Relaxed point defects in ZnAgGaTe3 (I-42d)

Each is one defect in a periodic cell, named by the atoms that it adds and removes. Nearby atoms may have rearranged, and its site needn't be the most stable one. Unless it was free, the lattice is the bulk crystal's, which may come from another functional.

One Te vacancy (Ag16Ga16Te47Zn16, charge +2), relaxed in r2SCAN:
95
Lattice="0 12.5376 0 12.5376 6.2688 0 3.1344 -3.1344 -18.2968" pbc="T T T"
Zn 12.453 6.215 -18.288
Te 7.724 4.565 -16.878
Te 14.003 4.562 -16.884
Te 11.03 1.647 -16.82
Te 4.752 7.928 -16.806
Te 11.019 7.878 -16.811
Te 7.853 10.825 -16.806
Te 13.991 10.943 -16.773
Ag 9.482 12.501 -15.352
Ag 9.353 6.224 -15.337
Ag 3.144 6.294 -15.303
Ga 12.531 3.118 -15.219
Ga 6.293 9.372 -15.225
Ga 12.497 9.378 -15.224
Ag 2.768 -0.338 -14.984
Ga 6.688 3.524 -14.765
Te 4.846 11.022 -13.753
Te 7.816 1.484 -13.719
Te 11.046 4.718 -13.729
Te 7.794 7.828 -13.706
Te 14.046 7.903 -13.676
Te 11.035 10.963 -13.694
Te 14.049 14.112 -13.704
Te 4.773 4.795 -13.619
Ga 12.534 6.285 -12.18
Ag 3.166 9.475 -12.175
Ga 12.534 12.556 -12.189
Ag 3.159 3.166 -12.056
Ag 9.387 3.163 -12.137
Ga 6.279 6.377 -12.087
Ag 9.405 9.402 -12.096
Ga 6.259 12.549 -12.107
Te 4.757 1.503 -10.58
Te 7.782 4.802 -10.602
Te 14.055 4.79 -10.635
Te 4.727 7.835 -10.581
Te 11.028 7.76 -10.604
Te 7.793 11.051 -10.598
Te 14.04 11.077 -10.611
Te 11.018 14.049 -10.632
Zn 12.544 15.682 -9.161
Zn 3.113 -0.002 -9.131
Zn 6.288 3.147 -9.116
Zn 3.124 6.286 -9.134
Zn 9.419 6.271 -9.12
Zn 6.274 9.429 -9.104
Zn 12.541 9.413 -9.142
Zn 9.418 12.554 -9.142
Te 1.644 1.636 -7.675
Te 10.903 4.638 -7.675
Te 4.619 4.655 -7.687
Te 1.644 7.913 -7.677
Te 7.917 7.899 -7.67
Te 4.611 10.927 -7.662
Te 10.88 10.911 -7.681
Te 7.926 14.163 -7.671
Ag 6.26 6.275 -6.192
Ag 12.532 6.279 -6.19
Ag 6.279 12.536 -6.186
Ag 12.525 12.549 -6.215
Ga 3.149 3.133 -6.115
Ga 3.13 9.408 -6.094
Ga 9.395 9.411 -6.094
Ga 9.417 15.671 -6.103
Te 4.706 1.622 -4.593
Te 1.574 4.657 -4.622
Te 7.853 4.656 -4.609
Te 4.687 7.885 -4.586
Te 10.963 7.897 -4.588
Te 1.579 10.935 -4.592
Te 7.829 10.911 -4.572
Te 10.975 14.154 -4.59
Ga 12.559 9.42 -3.156
Ga 6.314 3.121 -3.137
Ga 6.248 9.392 -3.098
Ga 12.542 15.689 -3.133
Ag 3.124 6.249 -3.004
Ag 9.398 6.275 -2.985
Ag 3.152 12.546 -2.969
Ag 9.431 12.515 -2.974
Te 1.41 1.592 -1.508
Te 4.792 4.616 -1.526
Te 1.476 7.885 -1.503
Te 7.707 7.864 -1.5
Te 11.024 10.806 -1.48
Te 4.78 10.892 -1.478
Te 7.766 14.156 -1.497
Te 11.047 17.159 -1.512
Zn 3.509 2.626 -0.451
Zn 12.054 12.871 -0.396
Zn 6.294 6.207 -0.01
Zn 3.084 9.452 -0.004
Zn 6.319 12.489 -0.034
Zn 9.375 15.699 -0.029
Zn 12.516 18.741 -0.013

One Te vacancy (Ag16Ga16Te47Zn16, charge -2), relaxed in r2SCAN:
95
Lattice="0 12.5376 0 12.5376 6.2688 0 3.1344 -3.1344 -18.2968" pbc="T T T"
Zn 3.172 3.083 -18.262
Zn 9.426 3.123 -18.267
Zn 6.239 6.25 -18.289
Zn 12.562 6.256 -18.264
Zn 6.395 -0.076 -18.241
Zn 9.358 9.454 -18.22
Te 4.847 1.618 -16.798
Te 11.056 1.623 -16.814
Te 14.09 4.546 -16.841
Te 7.79 4.609 -16.827
Te 4.856 7.915 -16.842
Te 11.046 7.913 -16.807
Te 14.065 10.863 -16.822
Te 7.717 10.815 -16.719
Ag 2.899 0.223 -15.527
Ag 3.243 6.249 -15.421
Ag 9.358 6.311 -15.294
Ag 9.317 12.584 -15.344
Ga 6.363 3.109 -15.164
Ga 12.544 3.127 -15.225
Ga 12.526 9.42 -15.214
Ga 5.707 9.798 -14.81
Te 7.697 7.903 -13.778
Te 14.079 14.05 -13.791
Te 7.68 1.484 -13.651
Te 4.803 4.705 -13.719
Te 11.034 4.7 -13.73
Te 14.066 7.9 -13.656
Te 10.999 10.985 -13.73
Ga 5.679 -0.398 -12.608
Ga 6.367 6.288 -12.269
Ag 9.363 3.091 -12.165
Ga 12.541 6.266 -12.226
Ga 12.541 12.525 -12.233
Ag 9.347 9.373 -12.115
Ag 3.244 3.153 -12.031
Ag 2.919 9.203 -11.922
Te 7.708 11.11 -10.736
Te 4.853 1.502 -10.584
Te 7.792 4.781 -10.614
Te 14.089 4.86 -10.601
Te 4.846 7.781 -10.643
Te 11.049 7.765 -10.635
Te 14.069 11.076 -10.624
Te 11.048 14.024 -10.639
Zn 3.171 6.319 -9.18
Zn 9.422 6.27 -9.171
Zn 12.561 9.411 -9.155
Zn 6.381 9.481 -9.195
Zn 9.341 12.485 -9.243
Zn 12.569 15.678 -9.18
Zn 3.214 0.139 -9.139
Zn 6.237 3.167 -9.136
Te 10.909 4.635 -7.687
Te 1.675 7.914 -7.677
Te 7.945 7.898 -7.676
Te 4.626 10.917 -7.698
Te 10.885 10.921 -7.708
Te 7.935 14.165 -7.703
Te 1.64 1.64 -7.635
Te 4.609 4.697 -7.647
Ag 12.541 6.243 -6.156
Ag 6.293 6.297 -6.163
Ag 6.283 12.54 -6.206
Ag 12.55 12.532 -6.215
Ga 3.142 3.156 -6.081
Ga 3.172 9.424 -6.091
Ga 9.432 9.406 -6.099
Ga 9.414 15.646 -6.117
Te 4.72 1.634 -4.587
Te 1.559 4.641 -4.57
Te 7.854 4.623 -4.592
Te 4.729 7.918 -4.558
Te 10.984 7.897 -4.567
Te 1.586 10.897 -4.556
Te 7.857 10.914 -4.587
Te 10.989 14.153 -4.591
Ga 6.293 3.128 -3.061
Ga 12.552 15.64 -3.063
Ag 3.161 6.253 -2.987
Ag 9.395 6.272 -2.981
Ga 6.288 9.435 -3.039
Ga 12.561 9.38 -3.038
Ag 3.158 12.547 -2.958
Ag 9.421 12.535 -2.967
Te 4.815 4.64 -1.477
Te 1.486 7.847 -1.488
Te 7.768 7.898 -1.461
Te 11.066 10.897 -1.463
Te 7.759 14.148 -1.466
Te 11.057 17.164 -1.507
Te 1.505 1.628 -1.449
Te 4.802 10.912 -1.449
Zn 0.092 12.411 -0.004
Zn 9.43 15.654 -0.007

One Te vacancy (Ag16Ga16Te47Zn16, charge +1, atomic moments summing to 0.7 μB), relaxed in r2SCAN:
95
Lattice="0 12.5376 0 12.5376 6.2688 0 3.1344 -3.1344 -18.2968" pbc="T T T"
Zn 9.426 3.183 -18.285
Zn 12.445 6.224 -18.273
Te 7.539 4.417 -16.974
Te 14.01 4.561 -16.882
Te 11.012 1.672 -16.827
Te 4.767 7.906 -16.844
Te 7.866 10.806 -16.802
Te 13.979 10.931 -16.765
Te 10.963 7.794 -16.74
Ag 9.147 6.037 -15.342
Ag 3.191 6.259 -15.306
Ag 9.51 12.493 -15.339
Ga 12.541 3.106 -15.221
Ga 12.493 9.336 -15.224
Ga 6.274 9.355 -15.238
Ag 2.779 -0.368 -14.96
Ga 7.342 4.041 -14.248
Te 7.692 1.385 -13.836
Te 11.062 4.709 -13.732
Te 7.761 7.822 -13.693
Te 14.072 7.899 -13.669
Te 11.044 10.933 -13.699
Te 4.838 10.97 -13.726
Te 14.06 14.081 -13.732
Te 4.827 4.791 -13.634
Ag 9.226 3.135 -12.274
Ga 12.54 6.289 -12.192
Ag 3.125 9.444 -12.17
Ga 12.519 12.556 -12.213
Ag 3.209 3.198 -12.071
Ga 6.156 6.406 -12.084
Ag 9.387 9.4 -12.105
Ga 6.309 12.53 -12.132
Te 10.976 14.082 -10.7
Te 4.766 1.475 -10.602
Te 7.742 4.834 -10.613
Te 14.04 4.786 -10.63
Te 11.025 7.758 -10.615
Te 7.786 11.022 -10.564
Te 14.035 11.084 -10.627
Te 4.701 7.878 -10.516
Zn 6.271 3.144 -9.153
Zn 12.545 9.417 -9.164
Zn 9.433 12.562 -9.179
Zn 12.512 15.666 -9.182
Zn 3.121 -0.003 -9.148
Zn 3.1 6.29 -9.124
Zn 9.404 6.269 -9.139
Zn 6.275 9.438 -9.049
Te 1.647 1.639 -7.691
Te 10.89 4.641 -7.688
Te 4.613 4.655 -7.696
Te 1.615 7.916 -7.67
Te 10.89 10.918 -7.698
Te 7.924 14.166 -7.704
Te 7.92 7.882 -7.648
Te 4.597 10.945 -7.635
Ag 6.244 6.265 -6.176
Ag 12.534 6.28 -6.214
Ag 12.514 12.543 -6.197
Ag 6.296 12.554 -6.19
Ga 3.145 3.136 -6.122
Ga 9.401 3.13 -6.124
Ga 3.115 9.409 -6.09
Ga 9.408 9.415 -6.109
Te 4.708 1.631 -4.603
Te 7.85 4.641 -4.607
Te 1.577 4.658 -4.616
Te 4.679 7.893 -4.579
Te 10.98 7.905 -4.602
Te 1.564 10.938 -4.596
Te 7.849 10.92 -4.59
Te 10.951 14.158 -4.594
Ga 6.308 3.115 -3.117
Ga 6.266 9.405 -3.108
Ga 12.561 9.422 -3.145
Ga 12.527 15.685 -3.138
Ag 3.135 6.234 -2.985
Ag 9.421 6.263 -3.012
Ag 9.438 12.508 -2.957
Ag 3.14 12.564 -2.989
Te 1.42 1.602 -1.5
Te 4.823 4.619 -1.508
Te 1.478 7.909 -1.531
Te 7.746 7.876 -1.535
Te 11.039 10.817 -1.457
Te 4.8 10.926 -1.516
Te 7.774 14.149 -1.479
Te 11.045 17.158 -1.507
Zn 3.525 2.637 -0.429
Zn 12.076 12.906 -0.397
Zn 3.165 9.446 -0.022
Zn 6.349 12.457 -0.007
Zn 9.367 15.712 -0.006
Zn 12.523 18.74 -0.009

One Te vacancy (Ag16Ga16Te47Zn16, charge -1, atomic moments summing to 0.7 μB), relaxed in r2SCAN:
95
Lattice="0 12.5376 0 12.5376 6.2688 0 3.1344 -3.1344 -18.2968" pbc="T T T"
Zn 6.352 -0.039 -18.263
Zn 3.167 3.115 -18.269
Zn 12.558 6.274 -18.291
Zn 3.221 9.328 -18.269
Zn 9.369 9.431 -18.256
Zn 6.231 6.332 -18.225
Te 4.823 1.63 -16.796
Te 11.041 1.654 -16.838
Te 7.769 4.627 -16.824
Te 14.057 4.565 -16.842
Te 11.044 7.93 -16.82
Te 7.76 10.876 -16.751
Te 14.059 10.882 -16.818
Te 4.85 8.029 -16.724
Ag 2.833 0.271 -15.566
Ag 3.234 6.271 -15.414
Ag 9.385 6.295 -15.33
Ag 9.367 12.598 -15.336
Ga 6.335 3.118 -15.18
Ga 12.518 3.137 -15.229
Ga 12.519 9.433 -15.216
Ga 6.031 9.828 -14.807
Te 7.743 7.88 -13.751
Te 14.042 14.043 -13.799
Te 7.726 1.517 -13.674
Te 4.786 4.708 -13.723
Te 11.011 4.7 -13.723
Te 14.036 7.903 -13.652
Te 10.986 10.98 -13.722
Ga 5.993 12.085 -12.652
Ga 6.332 6.283 -12.25
Ga 12.515 6.268 -12.219
Ga 12.531 12.515 -12.225
Ag 9.387 3.106 -12.115
Ag 9.386 9.36 -12.098
Ag 3.24 3.135 -12.037
Ag 2.836 9.136 -11.876
Te 4.844 1.372 -10.716
Te 7.751 11.062 -10.697
Te 7.768 4.772 -10.616
Te 14.057 4.843 -10.606
Te 11.044 7.747 -10.603
Te 4.825 7.779 -10.642
Te 14.069 11.058 -10.626
Te 11.049 14.014 -10.623
Zn 3.215 0.08 -9.171
Zn 6.229 3.065 -9.221
Zn 3.169 6.294 -9.171
Zn 9.395 6.259 -9.152
Zn 6.355 9.447 -9.172
Zn 9.372 12.5 -9.203
Zn 12.561 15.673 -9.156
Zn 12.565 9.402 -9.14
Te 1.666 1.619 -7.664
Te 4.625 4.626 -7.705
Te 10.894 4.631 -7.679
Te 1.668 7.894 -7.674
Te 7.929 7.887 -7.659
Te 4.626 10.902 -7.696
Te 10.884 10.905 -7.692
Te 7.925 14.155 -7.701
Ag 6.261 6.247 -6.19
Ag 12.549 6.25 -6.178
Ag 6.273 12.532 -6.202
Ag 12.535 12.529 -6.197
Ga 3.143 3.144 -6.089
Ga 3.158 9.41 -6.088
Ga 9.419 9.4 -6.084
Ga 9.399 15.653 -6.104
Te 4.72 1.633 -4.584
Te 1.569 4.646 -4.575
Te 7.847 4.636 -4.584
Te 4.72 7.897 -4.574
Te 10.993 7.894 -4.573
Te 1.579 10.898 -4.563
Te 7.845 10.916 -4.581
Te 10.978 14.158 -4.579
Ga 6.283 3.137 -3.061
Ga 6.271 9.422 -3.056
Ga 12.561 9.392 -3.051
Ga 12.547 15.653 -3.054
Ag 3.128 6.288 -2.972
Ag 9.411 6.271 -2.975
Ag 9.403 12.542 -2.965
Ag 3.144 12.552 -2.968
Te 1.501 1.634 -1.452
Te 4.789 4.651 -1.488
Te 7.762 7.905 -1.472
Te 4.785 10.917 -1.458
Te 11.073 10.916 -1.474
Te 7.755 14.167 -1.459
Te 11.076 17.185 -1.481
Te 1.497 7.905 -1.444
Zn 6.264 6.277 0.001
Zn 9.43 15.679 -0.005

One Ga vacancy (Ag16Ga15Te48Zn16, charge -3), relaxed in r2SCAN:
95
Lattice="0 12.5376 0 12.5376 6.2688 0 3.1344 -3.1344 -18.2968" pbc="T T T"
Te 4.763 1.657 -16.835
Te 11.021 1.651 -16.804
Te 7.776 4.624 -16.85
Te 14.06 4.617 -16.806
Te 4.765 7.923 -16.843
Te 11.039 7.925 -16.835
Te 7.777 10.872 -16.836
Te 14.048 10.881 -16.834
Ag 3.159 0.002 -15.313
Ga 6.272 3.143 -15.251
Ag 3.13 6.281 -15.336
Ag 9.408 6.266 -15.34
Ag 9.39 12.523 -15.325
Ga 12.546 3.127 -15.221
Ga 6.268 9.398 -15.234
Ga 12.548 9.397 -15.237
Te 7.769 1.572 -13.73
Te 4.779 4.721 -13.734
Te 11.046 4.712 -13.721
Te 7.769 7.822 -13.723
Te 14.037 7.823 -13.72
Te 4.777 10.966 -13.7
Te 11.042 10.966 -13.727
Te 14.046 14.1 -13.701
Ga 12.564 6.244 -12.157
Ga 6.239 6.298 -12.16
Ga 6.281 12.548 -12.175
Ga 12.531 12.529 -12.177
Ag 3.145 3.142 -12.146
Ag 9.395 3.153 -12.121
Ag 3.137 9.404 -12.066
Ag 9.414 9.389 -12.12
Te 4.764 1.509 -10.629
Te 7.778 4.798 -10.607
Te 14.047 4.784 -10.57
Te 4.758 7.749 -10.568
Te 11.035 7.749 -10.603
Te 7.796 11.047 -10.629
Te 14.048 11.032 -10.632
Te 11.014 14.024 -10.631
Zn 3.282 -0.074 -9.073
Zn 6.253 3.154 -9.111
Zn 2.978 6.346 -9.072
Zn 9.409 6.269 -9.088
Zn 12.563 9.395 -9.11
Zn 6.184 9.546 -9.059
Zn 9.4 12.539 -9.137
Zn 12.617 15.521 -9.057
Te 1.671 1.598 -7.672
Te 10.918 4.629 -7.672
Te 4.597 4.677 -7.677
Te 7.897 7.912 -7.672
Te 10.893 10.915 -7.663
Te 7.916 14.168 -7.661
Te 1.768 8.015 -7.571
Te 4.5 10.793 -7.576
Ag 6.205 12.464 -6.292
Ag 12.594 12.62 -6.292
Ga 3.136 3.138 -6.093
Ag 12.624 6.188 -6.076
Ag 6.185 6.353 -6.082
Ga 9.379 9.413 -6.078
Ga 9.436 15.666 -6.077
Te 4.622 8.061 -4.661
Te 1.652 10.742 -4.666
Te 4.696 1.593 -4.588
Te 7.823 4.646 -4.609
Te 1.573 4.679 -4.59
Te 10.991 7.899 -4.602
Te 7.81 10.903 -4.571
Te 10.999 14.175 -4.565
Ga 6.25 3.131 -3.109
Ag 3.24 6.352 -3.063
Ga 6.239 9.266 -3.14
Ga 12.562 9.415 -3.1
Ag 3.026 12.457 -3.064
Ga 12.576 15.811 -3.138
Ag 9.405 6.27 -3.006
Ag 9.403 12.539 -3.015
Te 1.495 1.621 -1.492
Te 4.776 4.648 -1.492
Te 1.477 7.917 -1.528
Te 7.792 7.899 -1.457
Te 4.799 10.896 -1.531
Te 11.066 10.918 -1.486
Te 7.742 14.165 -1.49
Te 11.017 17.176 -1.457
Zn 3.136 9.411 -0.077
Zn 6.248 12.505 -0.05
Zn 3.138 3.133 -0.027
Zn 0.035 6.304 -0.049
Zn 6.283 6.268 -0.032
Zn 12.524 6.27 -0.032
Zn 9.429 9.404 -0.006
Zn 9.382 15.669 -0.004

One Ga vacancy (Ag16Ga15Te48Zn16, charge -2, atomic moments summing to 0.6 μB), relaxed in r2SCAN:
95
Lattice="0 12.5376 0 12.5376 6.2688 0 3.1344 -3.1344 -18.2968" pbc="T T T"
Te 11.024 1.649 -16.811
Te 4.761 1.653 -16.836
Te 7.776 4.621 -16.848
Te 14.053 4.62 -16.812
Te 4.761 7.925 -16.844
Te 11.036 7.926 -16.835
Te 7.773 10.882 -16.837
Te 14.05 10.882 -16.83
Ag 3.153 0 -15.315
Ga 6.271 3.14 -15.25
Ag 3.134 6.279 -15.332
Ag 9.405 6.267 -15.34
Ag 9.393 12.526 -15.325
Ga 12.544 3.128 -15.223
Ga 6.265 9.4 -15.237
Ga 12.546 9.397 -15.236
Te 7.771 1.571 -13.726
Te 4.776 4.712 -13.728
Te 11.042 4.712 -13.721
Te 7.771 7.827 -13.724
Te 14.04 7.825 -13.717
Te 4.772 10.966 -13.704
Te 11.037 10.965 -13.726
Te 14.045 14.1 -13.704
Ga 6.278 0.009 -12.184
Ga 6.251 6.289 -12.171
Ga 12.555 6.251 -12.167
Ga 12.531 12.528 -12.186
Ag 3.145 3.139 -12.134
Ag 9.397 3.151 -12.12
Ag 3.137 9.403 -12.074
Ag 9.414 9.388 -12.118
Te 4.762 1.494 -10.616
Te 7.78 4.792 -10.604
Te 14.045 4.783 -10.583
Te 4.764 7.749 -10.584
Te 11.034 7.751 -10.6
Te 7.794 11.048 -10.628
Te 14.049 11.038 -10.622
Te 11.016 14.022 -10.629
Zn 3.258 -0.088 -9.088
Zn 6.247 3.158 -9.118
Zn 9.414 6.264 -9.094
Zn 3.002 6.352 -9.091
Zn 12.563 9.392 -9.115
Zn 6.208 9.516 -9.087
Zn 9.401 12.536 -9.141
Zn 12.61 15.542 -9.084
Te 1.679 1.592 -7.672
Te 10.915 4.617 -7.663
Te 4.592 4.682 -7.676
Te 7.908 7.911 -7.669
Te 10.907 10.923 -7.661
Te 7.899 14.159 -7.664
Te 1.784 8.046 -7.592
Te 4.511 10.767 -7.591
Ag 6.207 12.46 -6.257
Ag 12.599 12.637 -6.268
Ga 3.137 3.139 -6.097
Ag 12.628 6.187 -6.093
Ag 6.184 6.356 -6.101
Ga 9.397 9.407 -6.082
Ga 9.415 15.668 -6.078
Te 4.622 8.075 -4.65
Te 1.658 10.718 -4.663
Te 4.679 1.591 -4.581
Te 1.586 4.685 -4.591
Te 7.811 4.654 -4.6
Te 11.003 7.893 -4.597
Te 7.823 10.898 -4.573
Te 10.988 14.178 -4.566
Ga 6.25 3.123 -3.103
Ga 6.242 9.299 -3.116
Ga 12.561 9.423 -3.099
Ag 3.013 12.444 -3.054
Ga 12.568 15.789 -3.122
Ag 9.405 6.272 -3.001
Ag 3.237 6.36 -3.046
Ag 9.401 12.538 -3.007
Te 1.495 1.625 -1.5
Te 4.779 4.652 -1.502
Te 1.476 7.912 -1.519
Te 7.784 7.899 -1.463
Te 4.793 10.909 -1.519
Te 11.065 10.919 -1.489
Te 7.746 14.166 -1.489
Te 11.022 17.18 -1.464
Zn 3.135 9.41 -0.063
Zn 3.137 3.139 -0.029
Zn 0.027 6.297 -0.038
Zn 6.283 6.268 -0.026
Zn 12.524 6.276 -0.029
Zn 9.424 9.408 -0.006
Zn 6.25 12.519 -0.038
Zn 9.392 15.668 -0.002

One interstitial Te atom (Ag16Ga16Te49Zn16, charge -2), loosely relaxed in r2SCAN:
97
Lattice="0 12.5376 0 12.5376 6.2688 0 3.1344 -3.1344 -18.2968" pbc="T T T"
Zn 9.434 3.114 -18.291
Zn 6.287 6.246 -18.263
Te 6.912 10.605 -17.394
Te 11.391 7.267 -17.072
Te 11.108 1.701 -16.819
Te 4.597 1.774 -16.76
Te 14.269 4.472 -16.834
Te 7.79 4.579 -16.825
Te 13.858 10.819 -16.798
Te 4.619 7.628 -16.727
Te 9.565 10.158 -16.004
Ag 9.451 6.244 -15.367
Ga 12.037 9.354 -15.373
Ga 6.062 9.384 -15.286
Ag 3.029 0.062 -15.242
Ga 6.235 3.165 -15.224
Ga 12.633 3.153 -15.221
Ag 2.938 6.064 -15.205
Ag 9.793 12.706 -14.991
Te 7.774 1.555 -13.778
Te 7.806 7.918 -13.814
Te 13.873 7.932 -13.784
Te 11.076 4.689 -13.704
Te 4.708 11.022 -13.682
Te 4.77 4.689 -13.646
Te 14.104 14.155 -13.638
Te 11.31 11.181 -13.245
Ga 6.343 6.341 -12.272
Ga 6.275 0.028 -12.228
Ga 12.56 6.316 -12.225
Ag 2.985 3.141 -12.142
Ag 9.403 3.117 -12.146
Ag 9.428 9.467 -12.121
Ag 3.143 9.465 -12.038
Ga 12.654 12.784 -11.883
Te 4.75 1.538 -10.663
Te 7.797 4.805 -10.64
Te 14.036 4.845 -10.576
Te 4.793 7.77 -10.629
Te 11.031 7.767 -10.608
Te 7.769 11.097 -10.618
Te 14.16 11.14 -10.458
Te 11.044 14.228 -10.429
Zn 3.169 0.042 -9.165
Zn 6.29 3.149 -9.183
Zn 9.405 6.282 -9.152
Zn 12.563 9.431 -9.16
Zn 6.242 9.451 -9.179
Zn 9.423 12.576 -9.156
Zn 3.269 6.311 -9.045
Zn 12.548 15.835 -8.998
Te 1.688 1.655 -7.679
Te 7.888 7.93 -7.721
Te 1.701 7.959 -7.661
Te 4.624 10.948 -7.669
Te 10.881 10.924 -7.697
Te 7.909 14.164 -7.683
Te 4.716 4.64 -7.618
Te 10.851 4.739 -7.558
Ag 12.574 12.547 -6.243
Ag 6.278 12.552 -6.158
Ga 3.17 3.149 -6.084
Ag 6.334 6.311 -6.136
Ag 12.635 6.297 -6.136
Ga 3.162 9.437 -6.064
Ga 9.36 9.424 -6.139
Ga 9.384 15.65 -6.076
Te 10.936 7.923 -4.676
Te 4.688 1.613 -4.561
Te 7.803 4.57 -4.569
Te 1.596 4.663 -4.626
Te 4.705 7.902 -4.58
Te 7.825 10.897 -4.573
Te 11.006 14.152 -4.619
Te 1.607 10.919 -4.525
Ga 12.51 9.404 -3.188
Ag 9.512 6.155 -3.116
Ga 12.557 15.641 -3.075
Ga 6.237 3.085 -3.014
Ag 3.138 6.273 -2.976
Ga 6.279 9.367 -3.039
Ag 9.427 12.537 -3.015
Ag 3.16 12.554 -2.896
Te 1.391 1.677 -1.558
Te 7.766 7.695 -1.645
Te 11.079 10.875 -1.56
Te 4.768 4.65 -1.456
Te 1.474 7.872 -1.47
Te 7.78 14.138 -1.502
Te 11.083 17.143 -1.504
Te 4.849 10.889 -1.438
Zn 9.688 8.97 -0.284
Zn 2.883 3.403 -0.027
Zn 6.747 12.134 -0.011
Zn 0.158 12.371 -0.017
Zn 12.393 12.616 0.001
Zn 9.409 15.652 -0.006

One interstitial Te atom (Ag16Ga16Te49Zn16, charge -1, atomic moments summing to 0.6 μB), loosely relaxed in r2SCAN:
97
Lattice="0 12.5376 0 12.5376 6.2688 0 3.1344 -3.1344 -18.2968" pbc="T T T"
Zn 9.435 3.124 -18.288
Zn 6.292 6.254 -18.287
Te 6.901 10.553 -17.349
Te 11.315 7.382 -16.988
Te 4.636 1.747 -16.771
Te 11.128 1.716 -16.834
Te 14.256 4.502 -16.817
Te 7.782 4.583 -16.829
Te 4.587 7.624 -16.757
Te 13.878 10.812 -16.821
Te 9.42 10.344 -16.1
Ag 3.059 0.064 -15.251
Ag 9.409 6.235 -15.332
Ga 12.149 9.374 -15.324
Ga 6.235 3.168 -15.225
Ga 12.626 3.165 -15.222
Ag 2.928 6.062 -15.215
Ga 5.991 9.317 -15.227
Ag 9.772 12.825 -14.972
Te 7.774 7.901 -13.794
Te 13.918 7.92 -13.768
Te 7.746 1.584 -13.731
Te 4.766 4.697 -13.66
Te 11.073 4.693 -13.705
Te 4.696 11.02 -13.67
Te 14.099 14.147 -13.659
Te 11.229 11.108 -13.33
Ga 6.273 0.008 -12.204
Ga 6.322 6.325 -12.249
Ga 12.564 6.307 -12.22
Ag 3.037 3.129 -12.134
Ag 9.42 3.124 -12.122
Ag 9.388 9.419 -12.091
Ag 3.139 9.444 -12.034
Ga 12.674 12.702 -11.966
Te 4.757 1.52 -10.646
Te 7.799 4.807 -10.637
Te 14.038 4.83 -10.579
Te 4.792 7.766 -10.617
Te 11.037 7.759 -10.61
Te 7.775 11.086 -10.6
Te 14.151 11.1 -10.489
Te 11.058 14.149 -10.494
Zn 3.167 0.031 -9.152
Zn 6.293 3.148 -9.178
Zn 6.258 9.432 -9.153
Zn 3.241 6.296 -9.065
Zn 9.412 6.278 -9.146
Zn 12.56 9.416 -9.147
Zn 9.428 12.57 -9.144
Zn 12.551 15.772 -9.042
Te 1.681 1.643 -7.672
Te 1.704 7.941 -7.664
Te 7.911 7.917 -7.7
Te 4.629 10.936 -7.667
Te 10.893 10.92 -7.689
Te 7.922 14.173 -7.68
Te 4.698 4.637 -7.632
Te 10.871 4.704 -7.597
Ag 12.584 12.538 -6.235
Ag 6.286 12.553 -6.173
Ga 3.167 3.141 -6.088
Ag 6.319 6.301 -6.149
Ag 12.609 6.282 -6.15
Ga 3.165 9.426 -6.065
Ga 9.385 9.419 -6.124
Ga 9.399 15.663 -6.078
Te 4.699 1.612 -4.57
Te 7.824 4.602 -4.574
Te 1.596 4.651 -4.611
Te 4.712 7.896 -4.573
Te 10.953 7.908 -4.647
Te 7.83 10.896 -4.583
Te 11.016 14.156 -4.626
Te 1.604 10.916 -4.538
Ga 12.508 9.416 -3.165
Ga 6.256 3.099 -3.057
Ag 9.47 6.207 -3.064
Ga 12.558 15.645 -3.081
Ag 3.146 6.264 -2.973
Ga 6.283 9.377 -3.05
Ag 9.445 12.525 -3.043
Ag 3.163 12.547 -2.92
Te 1.404 1.661 -1.553
Te 7.775 7.772 -1.573
Te 4.799 4.646 -1.464
Te 1.484 7.876 -1.479
Te 11.078 10.889 -1.538
Te 7.815 14.157 -1.55
Te 11.069 17.149 -1.516
Te 4.859 10.905 -1.447
Zn 9.672 9.07 -0.184
Zn 2.933 3.39 -0.056
Zn 6.746 12.224 -0.058
Zn 0.108 12.389 -0.03
Zn 12.443 12.596 -0.004
Zn 9.413 15.658 -0.019
